Relaxed structures: Pbcn Mo2C(010) on F-43m ZnS(110)

4 cells of Mo2C(010) on 5 of ZnS(110), with [001] along [001]; the film is strained by +3.1% and +0.5% in the plane and −1.7% along its normal. The learned potential PET-MAD placed the film on the substrate, for up to three pairs of terminations. DFT then relaxed up to 6 Å on each side of the interface, with the rest of the substrate held and the rest of the film rigid, and the same atoms of each slab alone.

The interface (32 C, 64 Mo, 50 S and 50 Zn atoms), relaxed in r2SCAN+rVV10:
196
Lattice="0 5.3705 0 -18.9875 0 0 0 0 43.2" pbc="T T F"
S -15.192 4.121 6.894
S -11.394 4.121 6.894
S -7.597 4.121 6.894
S -3.799 4.121 6.894
S -0.002 4.121 6.894
Zn -17.092 3.067 7.46
Zn -13.294 3.067 7.46
Zn -9.497 3.067 7.46
Zn -5.699 3.067 7.46
Zn -1.902 3.067 7.46
Zn -15.188 5.366 8.835
Zn -11.391 5.366 8.835
Zn -7.593 5.366 8.835
Zn -3.796 5.366 8.835
Zn 0.002 5.366 8.835
S -17.088 1.343 8.936
S -13.29 1.343 8.936
S -9.493 1.343 8.936
S -5.695 1.343 8.936
S -1.898 1.343 8.936
Zn -17.087 2.696 10.842
Zn -13.29 2.696 10.842
Zn -9.493 2.696 10.842
Zn -5.695 2.696 10.842
Zn -1.898 2.696 10.842
S -15.189 4.047 10.793
S -11.391 4.047 10.793
S -7.594 4.047 10.793
S -3.796 4.047 10.793
S 0.001 4.047 10.793
Zn -15.19 0 12.713
Zn -11.393 0 12.713
Zn -7.595 0 12.713
Zn -3.797 0 12.713
Zn 0 0 12.713
S -17.089 1.343 12.713
S -13.291 1.343 12.713
S -9.494 1.343 12.713
S -5.696 1.343 12.713
S -1.899 1.343 12.713
Zn -17.089 2.685 14.612
Zn -13.291 2.685 14.612
Zn -9.494 2.685 14.612
Zn -5.696 2.685 14.612
Zn -1.899 2.685 14.612
S -15.19 4.028 14.612
S -11.393 4.028 14.612
S -7.595 4.028 14.612
S -3.797 4.028 14.612
S 0 4.028 14.612
Zn -15.19 0 16.511
Zn -11.393 0 16.511
Zn -7.595 0 16.511
Zn -3.797 0 16.511
Zn 0 0 16.511
S -17.089 1.343 16.511
S -13.291 1.343 16.511
S -9.494 1.343 16.511
S -5.696 1.343 16.511
S -1.899 1.343 16.511
Zn -17.089 2.685 18.409
Zn -13.291 2.685 18.409
Zn -9.494 2.685 18.409
Zn -5.696 2.685 18.409
Zn -1.899 2.685 18.409
S -15.19 4.028 18.409
S -11.393 4.028 18.409
S -7.595 4.028 18.409
S -3.797 4.028 18.409
S 0 4.028 18.409
S -9.503 1.263 20.247
Zn -18.975 0.047 20.293
Zn -3.799 0.003 20.311
S -13.294 1.315 20.262
S -5.72 1.306 20.311
S -17.07 1.372 20.31
S -1.907 1.359 20.333
Zn -11.411 5.35 20.317
Zn -7.61 5.316 20.333
Zn -15.195 5.369 20.318
Zn -13.316 2.7 22.081
Zn -17.025 2.79 22.147
Zn -9.646 2.495 22.159
Zn -5.747 2.642 22.204
Zn -1.833 2.743 22.202
S -7.702 3.879 22.159
S -11.411 3.987 22.207
S -3.815 3.978 22.18
S -18.948 4.104 22.19
S -15.139 4.111 22.254
S -13.289 1.557 24.078
S -17.206 1.675 24.149
Zn -8.574 4.675 24.095
S -9.811 1.251 24.159
S -5.594 1.427 24.192
S -1.419 1.621 24.223
Zn -4.111 5.02 24.188
Zn -18.682 5.184 24.239
Zn -14.612 5.032 24.41
Zn -11.252 3.836 24.548
C -12.897 4.402 25.791
C -17.693 4.282 25.866
C -8.063 4.306 25.948
C -3.424 4.281 25.887
Mo -11.725 0.724 25.977
Mo -18.803 2.625 25.972
Mo -16.48 0.527 26.147
Mo -2.199 0.532 26.143
Mo -6.875 0.581 26.139
Mo -9.358 2.724 26.089
Mo -4.652 2.659 26.126
Mo -14.094 2.759 26.093
Mo -11.593 3.494 27.28
Mo -14.183 5.278 27.333
C -17.697 1.648 27.393
C -8.107 1.625 27.379
C -3.42 1.631 27.38
C -12.88 1.696 27.358
Mo -16.379 3.399 27.384
Mo -6.854 3.368 27.385
Mo -2.173 3.384 27.398
Mo -18.933 5.186 27.397
Mo -4.651 5.223 27.441
Mo -9.369 5.287 27.436
Mo -11.753 0.753 28.914
Mo -18.811 2.545 28.942
Mo -9.274 2.549 28.949
C -15.264 4.346 28.905
C -10.535 4.327 28.897
C -5.783 4.315 28.949
C -1.058 4.306 28.937
Mo -16.527 0.744 28.966
Mo -7.012 0.726 28.998
Mo -2.285 0.721 28.989
Mo -4.526 2.537 28.982
Mo -14.022 2.556 28.957
Mo -11.744 3.419 30.34
Mo -14.053 5.264 30.343
C -10.538 1.65 30.369
C -5.774 1.645 30.407
C -1.023 1.633 30.391
C -15.271 1.651 30.378
Mo -16.481 3.41 30.355
Mo -6.998 3.394 30.382
Mo -2.253 3.376 30.379
Mo -18.798 5.24 30.351
Mo -9.319 5.258 30.359
Mo -4.566 5.259 30.38
Mo -16.432 0.707 31.918
Mo -11.685 0.707 31.918
Mo -6.938 0.707 31.918
Mo -2.191 0.707 31.918
Mo -18.865 2.58 31.918
Mo -14.118 2.58 31.918
Mo -9.372 2.58 31.918
Mo -4.625 2.58 31.918
C -17.649 4.329 31.894
C -12.903 4.329 31.894
C -8.156 4.329 31.894
C -3.409 4.329 31.894
C -17.65 1.642 33.332
C -12.903 1.642 33.332
C -8.157 1.642 33.332
C -3.41 1.642 33.332
Mo -16.429 3.419 33.341
Mo -11.682 3.419 33.341
Mo -6.935 3.419 33.341
Mo -2.188 3.419 33.341
Mo -18.871 5.234 33.34
Mo -14.124 5.234 33.34
Mo -9.378 5.234 33.34
Mo -4.631 5.234 33.34
Mo -16.561 0.71 34.9
Mo -11.815 0.71 34.9
Mo -7.068 0.71 34.9
Mo -2.321 0.71 34.9
Mo -18.741 2.575 34.899
Mo -13.994 2.575 34.899
Mo -9.247 2.575 34.899
Mo -4.5 2.575 34.899
C -15.279 4.326 34.92
C -10.532 4.326 34.92
C -5.785 4.326 34.92
C -1.038 4.326 34.92
Mo -18.781 0.062 36.078
Mo -14.034 0.062 36.078
Mo -9.288 0.062 36.078
Mo -4.541 0.062 36.078
Mo -16.522 3.217 36.078
Mo -11.775 3.217 36.078
Mo -7.028 3.217 36.078
Mo -2.281 3.217 36.078
C -15.272 1.643 36.38
C -10.525 1.643 36.38
C -5.778 1.643 36.38
C -1.032 1.643 36.38

The strained slab of Pbcn Mo2C(010) alone (32 C and 64 Mo atoms), relaxed in r2SCAN+rVV10:
96
Lattice="0 5.3705 0 -18.9875 0 0 0 0 24" pbc="T T F"
C -17.66 4.297 6.773
C -12.913 4.297 6.773
C -8.166 4.297 6.773
C -3.419 4.297 6.773
Mo -16.398 0.506 7.051
Mo -11.651 0.506 7.051
Mo -6.904 0.506 7.051
Mo -2.158 0.506 7.051
Mo -18.921 2.718 7.051
Mo -14.175 2.718 7.051
Mo -9.428 2.718 7.051
Mo -4.681 2.718 7.051
C -17.66 1.612 8.194
C -12.913 1.612 8.194
C -8.166 1.612 8.194
C -3.419 1.612 8.194
Mo -16.373 3.362 8.209
Mo -11.626 3.362 8.209
Mo -6.879 3.362 8.209
Mo -2.132 3.362 8.209
Mo -18.947 5.231 8.208
Mo -14.2 5.231 8.208
Mo -9.453 5.231 8.208
Mo -4.706 5.231 8.208
Mo -16.546 0.73 9.81
Mo -11.8 0.73 9.81
Mo -7.053 0.73 9.81
Mo -2.306 0.73 9.81
Mo -18.774 2.494 9.809
Mo -14.027 2.494 9.809
Mo -9.28 2.494 9.809
Mo -4.533 2.494 9.809
C -15.286 4.297 9.767
C -10.54 4.297 9.767
C -5.793 4.297 9.767
C -1.046 4.297 9.767
C -15.286 1.612 11.236
C -10.539 1.612 11.236
C -5.792 1.612 11.236
C -1.046 1.612 11.236
Mo -16.495 3.374 11.223
Mo -11.748 3.374 11.223
Mo -7.001 3.374 11.223
Mo -2.254 3.374 11.223
Mo -18.825 5.221 11.223
Mo -14.078 5.221 11.223
Mo -9.331 5.221 11.223
Mo -4.584 5.221 11.223
C -17.66 4.297 12.749
C -12.913 4.297 12.749
C -8.167 4.297 12.749
C -3.42 4.297 12.749
Mo -16.443 0.675 12.772
Mo -11.696 0.675 12.772
Mo -6.949 0.675 12.772
Mo -2.202 0.675 12.772
Mo -18.876 2.549 12.773
Mo -14.129 2.549 12.773
Mo -9.382 2.549 12.773
Mo -4.636 2.549 12.773
C -17.661 1.61 14.187
C -12.914 1.61 14.187
C -8.167 1.61 14.187
C -3.421 1.61 14.187
Mo -16.44 3.388 14.195
Mo -11.693 3.388 14.195
Mo -6.946 3.388 14.195
Mo -2.199 3.388 14.195
Mo -18.882 5.202 14.194
Mo -14.135 5.202 14.194
Mo -9.389 5.202 14.194
Mo -4.642 5.202 14.194
Mo -16.572 0.678 15.754
Mo -11.825 0.678 15.754
Mo -7.079 0.678 15.754
Mo -2.332 0.678 15.754
Mo -18.752 2.543 15.754
Mo -14.005 2.543 15.754
Mo -9.258 2.543 15.754
Mo -4.511 2.543 15.754
C -15.29 4.295 15.775
C -10.543 4.295 15.775
C -5.796 4.295 15.775
C -1.049 4.295 15.775
Mo -18.792 0.031 16.933
Mo -14.045 0.031 16.933
Mo -9.298 0.031 16.933
Mo -4.552 0.031 16.933
Mo -16.533 3.185 16.933
Mo -11.786 3.185 16.933
Mo -7.039 3.185 16.933
Mo -2.292 3.185 16.933
C -15.283 1.611 17.234
C -10.536 1.611 17.234
C -5.789 1.611 17.234
C -1.042 1.611 17.234

The interface (32 C, 64 Mo, 50 S and 50 Zn atoms), relaxed in r2SCAN+rVV10:
196
Lattice="0 5.3705 0 -18.9875 0 0 0 0 43.2" pbc="T T F"
S -15.192 4.121 6.894
S -11.394 4.121 6.894
S -7.597 4.121 6.894
S -3.799 4.121 6.894
S -0.002 4.121 6.894
Zn -17.092 3.067 7.459
Zn -13.294 3.067 7.459
Zn -9.497 3.067 7.459
Zn -5.699 3.067 7.459
Zn -1.902 3.067 7.459
Zn -15.188 5.366 8.834
Zn -11.391 5.366 8.834
Zn -7.593 5.366 8.834
Zn -3.796 5.366 8.834
Zn 0.002 5.366 8.834
S -17.088 1.343 8.935
S -13.29 1.343 8.935
S -9.493 1.343 8.935
S -5.695 1.343 8.935
S -1.898 1.343 8.935
Zn -17.087 2.696 10.841
Zn -13.29 2.696 10.841
Zn -9.493 2.696 10.841
Zn -5.695 2.696 10.841
Zn -1.898 2.696 10.841
S -15.189 4.047 10.792
S -11.391 4.047 10.792
S -7.594 4.047 10.792
S -3.796 4.047 10.792
S 0.001 4.047 10.792
Zn -15.19 0 12.712
Zn -11.393 0 12.712
Zn -7.595 0 12.712
Zn -3.797 0 12.712
Zn 0 0 12.712
S -17.089 1.343 12.712
S -13.291 1.343 12.712
S -9.494 1.343 12.712
S -5.696 1.343 12.712
S -1.899 1.343 12.712
Zn -17.089 2.685 14.611
Zn -13.291 2.685 14.611
Zn -9.494 2.685 14.611
Zn -5.696 2.685 14.611
Zn -1.899 2.685 14.611
S -15.19 4.028 14.611
S -11.393 4.028 14.611
S -7.595 4.028 14.611
S -3.797 4.028 14.611
S 0 4.028 14.611
Zn -15.19 0 16.51
Zn -11.393 0 16.51
Zn -7.595 0 16.51
Zn -3.797 0 16.51
Zn 0 0 16.51
S -17.089 1.343 16.51
S -13.291 1.343 16.51
S -9.494 1.343 16.51
S -5.696 1.343 16.51
S -1.899 1.343 16.51
Zn -17.089 2.685 18.408
Zn -13.291 2.685 18.408
Zn -9.494 2.685 18.408
Zn -5.696 2.685 18.408
Zn -1.899 2.685 18.408
S -15.19 4.028 18.408
S -11.393 4.028 18.408
S -7.595 4.028 18.408
S -3.797 4.028 18.408
S 0 4.028 18.408
Zn -11.381 0.009 20.305
Zn -0.003 0.003 20.314
Zn -15.181 0.064 20.273
S -9.46 1.308 20.305
S -5.656 1.266 20.257
S -1.897 1.321 20.272
S -17.096 1.364 20.298
S -13.267 1.379 20.339
Zn -7.553 5.331 20.329
Zn -3.763 5.311 20.356
Zn -1.857 2.711 22.1
Zn -17.135 2.817 22.086
S -7.461 3.885 22.143
Zn -5.502 2.493 22.179
Zn -9.426 2.686 22.16
Zn -13.335 2.763 22.212
S -11.357 4.015 22.202
S -15.211 4.128 22.176
S -0.023 4.117 22.243
S -3.75 3.991 22.281
S -1.822 1.512 24.07
Zn -6.54 4.574 24.101
S -5.357 1.191 24.162
S -9.476 1.464 24.16
S -13.79 1.592 24.193
S -16.947 1.781 24.159
Zn -11.018 5.083 24.2
Zn -15.543 5.202 24.213
Zn -0.451 4.986 24.492
Zn -4.02 3.883 24.712
C -2.319 4.513 25.825
Mo -3.415 0.926 25.902
Mo -15.365 2.649 25.914
C -16.396 4.344 25.92
C -11.698 4.329 25.901
Mo -10.722 2.534 26.046
Mo -5.991 2.643 26.05
C -7.114 4.369 25.983
Mo -17.567 0.666 26.119
Mo -12.73 0.757 26.131
Mo -8.106 0.769 26.055
Mo -1.281 2.795 26.054
C -18.909 1.737 27.342
C -14.146 1.746 27.415
C -9.397 1.692 27.437
C -4.652 1.703 27.415
Mo -3.454 3.483 27.442
Mo -8.204 3.439 27.531
Mo -17.705 3.466 27.475
Mo -12.929 3.498 27.496
Mo -15.33 5.344 27.529
Mo -10.56 5.282 27.535
Mo -5.867 5.322 27.537
Mo -1.107 5.347 27.464
Mo -17.7 0.81 28.938
Mo -12.932 0.8 28.932
Mo -8.167 0.766 28.934
Mo -3.408 0.772 28.878
Mo -10.6 2.621 28.926
Mo -5.844 2.648 28.93
Mo -1.087 2.636 28.916
Mo -15.367 2.662 28.879
C -18.89 4.404 28.94
C -4.619 4.405 28.946
C -14.137 4.398 28.964
C -9.378 4.376 29.001
C -16.5 1.724 30.447
C -2.272 1.704 30.447
Mo -17.712 3.466 30.426
Mo -12.957 3.477 30.442
Mo -3.446 3.475 30.421
Mo -15.329 5.314 30.429
Mo -10.573 5.31 30.442
Mo -5.817 5.313 30.445
Mo -1.082 5.319 30.42
C -11.766 1.712 30.463
C -7.003 1.71 30.457
Mo -8.212 3.462 30.461
Mo -17.714 0.775 31.913
Mo -12.967 0.775 31.913
Mo -8.22 0.775 31.913
Mo -3.473 0.775 31.913
Mo -15.306 2.645 31.915
Mo -10.559 2.645 31.915
Mo -5.812 2.645 31.915
Mo -1.065 2.645 31.915
C -16.51 4.396 31.917
C -11.763 4.396 31.917
C -7.016 4.396 31.917
C -2.269 4.396 31.917
C -18.884 1.707 33.394
C -14.137 1.707 33.394
C -9.39 1.707 33.394
C -4.644 1.707 33.394
Mo -17.679 3.461 33.429
Mo -12.932 3.461 33.429
Mo -8.185 3.461 33.429
Mo -3.438 3.461 33.429
Mo -15.344 5.325 33.433
Mo -10.598 5.325 33.433
Mo -5.851 5.325 33.433
Mo -1.104 5.325 33.433
Mo -17.68 0.761 34.852
Mo -12.933 0.761 34.852
Mo -8.186 0.761 34.852
Mo -3.439 0.761 34.852
Mo -15.336 2.646 34.858
Mo -10.589 2.646 34.858
Mo -5.842 2.646 34.858
Mo -1.095 2.646 34.858
C -18.885 4.391 34.937
C -14.138 4.391 34.937
C -9.391 4.391 34.937
C -4.644 4.391 34.937
Mo -17.464 3.463 36.2
Mo -12.717 3.463 36.2
Mo -7.97 3.463 36.2
Mo -3.224 3.463 36.2
Mo -15.565 5.316 36.199
Mo -10.818 5.316 36.199
Mo -6.071 5.316 36.199
Mo -1.324 5.316 36.199
C -16.512 1.705 36.403
C -11.766 1.705 36.403
C -7.019 1.705 36.403
C -2.272 1.705 36.403

The strained slab of Pbcn Mo2C(010) alone (32 C and 64 Mo atoms), relaxed in r2SCAN+rVV10:
96
Lattice="0 5.3705 0 -18.9875 0 0 0 0 24" pbc="T T F"
C -16.472 4.38 6.713
C -11.725 4.381 6.713
C -6.979 4.38 6.713
C -2.231 4.381 6.714
Mo -17.372 0.788 6.903
Mo -12.625 0.788 6.904
Mo -7.878 0.788 6.903
Mo -3.131 0.788 6.903
Mo -15.571 2.602 6.902
Mo -10.825 2.603 6.902
Mo -6.077 2.602 6.902
Mo -1.331 2.602 6.902
C -18.846 1.696 8.17
C -14.099 1.696 8.171
C -9.352 1.696 8.17
C -4.605 1.696 8.171
Mo -17.619 3.424 8.319
Mo -12.872 3.424 8.319
Mo -8.125 3.424 8.319
Mo -3.378 3.424 8.319
Mo -15.323 5.337 8.317
Mo -10.577 5.337 8.318
Mo -5.83 5.337 8.317
Mo -1.083 5.337 8.318
Mo -17.642 0.765 9.733
Mo -12.895 0.765 9.733
Mo -8.149 0.765 9.733
Mo -3.401 0.765 9.733
Mo -15.302 2.628 9.732
Mo -10.554 2.627 9.732
Mo -5.808 2.628 9.732
Mo -1.061 2.627 9.732
C -18.845 4.381 9.756
C -14.098 4.381 9.756
C -9.351 4.381 9.756
C -4.604 4.381 9.756
Mo -17.668 3.454 11.25
Mo -12.921 3.454 11.25
Mo -8.175 3.454 11.25
Mo -3.427 3.454 11.25
Mo -15.276 5.307 11.25
Mo -10.529 5.307 11.249
Mo -5.782 5.307 11.25
Mo -1.035 5.307 11.25
C -16.471 1.696 11.262
C -11.724 1.696 11.262
C -6.977 1.696 11.262
C -2.23 1.696 11.262
Mo -17.676 0.761 12.725
Mo -12.929 0.761 12.725
Mo -8.182 0.761 12.725
Mo -3.435 0.761 12.725
Mo -15.268 2.631 12.727
Mo -10.521 2.631 12.727
Mo -5.774 2.631 12.727
Mo -1.028 2.631 12.727
C -16.473 4.381 12.729
C -11.726 4.381 12.729
C -6.979 4.381 12.729
C -2.232 4.381 12.729
C -18.847 1.693 14.206
C -14.1 1.693 14.206
C -9.353 1.693 14.206
C -4.606 1.693 14.206
Mo -17.641 3.447 14.241
Mo -12.895 3.447 14.241
Mo -8.148 3.447 14.241
Mo -3.401 3.447 14.241
Mo -15.307 5.311 14.245
Mo -10.56 5.311 14.245
Mo -5.813 5.311 14.245
Mo -1.066 5.311 14.245
Mo -17.642 0.747 15.664
Mo -12.895 0.747 15.664
Mo -8.149 0.747 15.664
Mo -3.402 0.747 15.664
Mo -15.298 2.632 15.67
Mo -10.551 2.632 15.67
Mo -5.804 2.632 15.67
Mo -1.058 2.632 15.67
C -18.847 4.377 15.749
C -14.1 4.377 15.749
C -9.353 4.377 15.749
C -4.606 4.377 15.749
Mo -17.427 3.449 17.013
Mo -12.68 3.449 17.013
Mo -7.933 3.449 17.013
Mo -3.186 3.449 17.013
Mo -15.527 5.302 17.012
Mo -10.78 5.302 17.012
Mo -6.033 5.302 17.012
Mo -1.286 5.302 17.012
C -16.475 1.691 17.215
C -11.728 1.691 17.215
C -6.981 1.691 17.215
C -2.234 1.691 17.215
